Relaxed structures: Im-3m Ta(110) on Cmcm YGe3(001)

11 cells of Ta(110) on 2 of YGe3(001), with [1-1-2] along [100]; the film is strained by +3.2% and −3.4% in the plane and +0.7% along its normal. The learned potential PET-MAD placed the film on the substrate, for up to three pairs of terminations. DFT then relaxed up to 6 Å on each side of the interface, with the rest of the substrate held and the rest of the film rigid, and the same atoms of each slab alone.

The interface (Ge36Ta55Y12), relaxed in r2SCAN+rVV10:
103
Lattice="-7.9966 0 0 1.9991 -10.5226 0 0 0 34.56" pbc="T T F"
Ge -3.999 -9.979 6.519
Ge -0.001 -9.979 6.519
Y -3.994 -1.661 6.696
Y 0.004 -1.661 6.696
Ge -5.99 -3.856 6.794
Ge -1.992 -3.856 6.794
Ge -5.994 -6.263 6.944
Ge -1.996 -6.263 6.944
Y -5.998 -8.765 8.528
Y -2 -8.765 8.528
Ge -3.989 -4.053 8.524
Ge 0.01 -4.053 8.524
Ge -5.995 -0.712 8.649
Ge -1.996 -0.712 8.649
Ge -4.001 -6.526 8.682
Ge -0.003 -6.526 8.682
Ge -3.998 -9.73 10.611
Ge 0 -9.73 10.611
Y -3.996 -1.76 10.597
Y 0.003 -1.76 10.597
Ge -5.99 -6.471 10.656
Ge -1.992 -6.471 10.656
Ge -5.998 -4 10.753
Ge -2 -4 10.753
Y -6.024 -8.771 12.52
Y -2.018 -8.753 12.51
Ge -3.978 -4.066 12.504
Ge 0.071 -4.017 12.519
Ge -6.009 -0.914 12.508
Ge -1.988 -0.848 12.55
Ge -4.06 -6.516 12.556
Ge -0.02 -6.483 12.592
Ge -4.047 -9.95 14.42
Ge -0.084 -9.787 14.489
Ge -5.988 -6.452 14.523
Ge -6.018 -3.971 14.535
Y -3.991 -1.764 14.496
Ge -1.926 -6.33 14.559
Y -0.007 -1.769 14.642
Ge -1.905 -3.916 14.874
Y -2.296 -8.603 16.14
Y -5.954 -8.85 16.197
Ge -0.101 -6.775 16.521
Ge -3.815 -3.803 16.542
Ge -4.147 -6.347 16.611
Ge 0.167 -4.172 16.564
Ge -5.823 -0.845 16.682
Ge -2.475 -0.17 16.836
Ta -4.152 -1.953 18.597
Ta 0.479 -8.586 18.735
Ta -1.675 -3.836 18.659
Ta -6.915 -2.814 18.68
Ta -1.944 -6.704 18.781
Ta 0.848 -5.718 18.752
Ta -4.436 -4.771 18.838
Ta -4.832 -10.443 18.852
Ta -2.173 -9.604 18.891
Ta -4.71 -7.654 18.871
Ta -1.375 -1.06 18.906
Ta -6.112 -9.571 21.132
Ta -0.634 -7.636 21.102
Ta -3.178 -5.753 21.135
Ta -0.45 -4.771 21.093
Ta -5.713 -3.817 21.123
Ta -2.962 -2.892 21.054
Ta -5.49 -0.972 21.091
Ta -2.797 -0.02 21.12
Ta -3.369 -8.613 21.166
Ta -5.923 -6.681 21.151
Ta -0.215 -1.942 21.156
Ta -2.076 -9.571 23.442
Ta 0.65 -8.615 23.442
Ta -4.621 -7.658 23.442
Ta -1.895 -6.702 23.442
Ta 0.832 -5.745 23.442
Ta -4.439 -4.788 23.442
Ta -1.713 -3.832 23.442
Ta -6.983 -2.875 23.442
Ta -4.257 -1.919 23.442
Ta -1.531 -0.962 23.442
Ta -6.802 -0.005 23.442
Ta -6.072 -9.566 25.811
Ta -3.345 -8.61 25.811
Ta -0.619 -7.653 25.811
Ta -5.89 -6.696 25.811
Ta -3.164 -5.74 25.811
Ta -0.438 -4.783 25.811
Ta -5.708 -3.827 25.811
Ta -2.982 -2.87 25.811
Ta -0.256 -1.913 25.811
Ta -5.526 -0.957 25.811
Ta -2.8 0 25.811
Ta -4.798 -10.519 28.041
Ta -2.072 -9.563 28.041
Ta 0.655 -8.606 28.041
Ta -4.616 -7.649 28.041
Ta -1.89 -6.693 28.041
Ta 0.836 -5.736 28.041
Ta -4.434 -4.78 28.041
Ta -1.708 -3.823 28.041
Ta -6.979 -2.866 28.041
Ta -4.253 -1.91 28.041
Ta -1.526 -0.953 28.041

The strained slab of Im-3m Ta(110) alone (Ta55), relaxed in r2SCAN+rVV10:
55
Lattice="-7.9966 0 0 1.9991 -10.5226 0 0 0 22.4" pbc="T T F"
Ta -2.086 -9.588 6.627
Ta 0.64 -8.633 6.628
Ta -4.631 -7.673 6.627
Ta -1.905 -6.72 6.627
Ta 0.823 -5.762 6.627
Ta -4.448 -4.804 6.627
Ta -1.722 -3.85 6.627
Ta -6.993 -2.891 6.627
Ta -4.267 -1.934 6.627
Ta -1.541 -0.981 6.627
Ta -6.811 -0.021 6.627
Ta -6.084 -9.588 8.879
Ta -3.358 -8.631 8.878
Ta -0.632 -7.675 8.878
Ta -5.902 -6.718 8.879
Ta -3.176 -5.762 8.878
Ta -0.45 -4.805 8.879
Ta -5.721 -3.848 8.879
Ta -2.994 -2.892 8.878
Ta -0.268 -1.936 8.879
Ta -5.539 -0.979 8.878
Ta -2.813 -0.022 8.878
Ta -2.085 -9.587 11.201
Ta 0.641 -8.631 11.201
Ta -4.63 -7.674 11.201
Ta -1.904 -6.718 11.201
Ta 0.823 -5.761 11.201
Ta -4.448 -4.804 11.201
Ta -1.722 -3.848 11.201
Ta -6.992 -2.891 11.201
Ta -4.266 -1.935 11.201
Ta -1.54 -0.978 11.201
Ta -6.811 -0.021 11.201
Ta -6.081 -9.582 13.571
Ta -3.355 -8.626 13.571
Ta -0.628 -7.669 13.571
Ta -5.899 -6.712 13.571
Ta -3.173 -5.756 13.571
Ta -0.447 -4.799 13.571
Ta -5.717 -3.843 13.571
Ta -2.991 -2.886 13.571
Ta -0.265 -1.929 13.571
Ta -5.535 -0.973 13.571
Ta -2.809 -0.016 13.571
Ta -2.081 -9.579 15.8
Ta 0.645 -8.622 15.8
Ta -4.625 -7.665 15.8
Ta -1.899 -6.709 15.8
Ta 0.827 -5.752 15.8
Ta -4.443 -4.796 15.8
Ta -1.717 -3.839 15.8
Ta -6.988 -2.882 15.8
Ta -4.262 -1.926 15.8
Ta -1.536 -0.969 15.8
Ta -6.806 -0.013 15.8
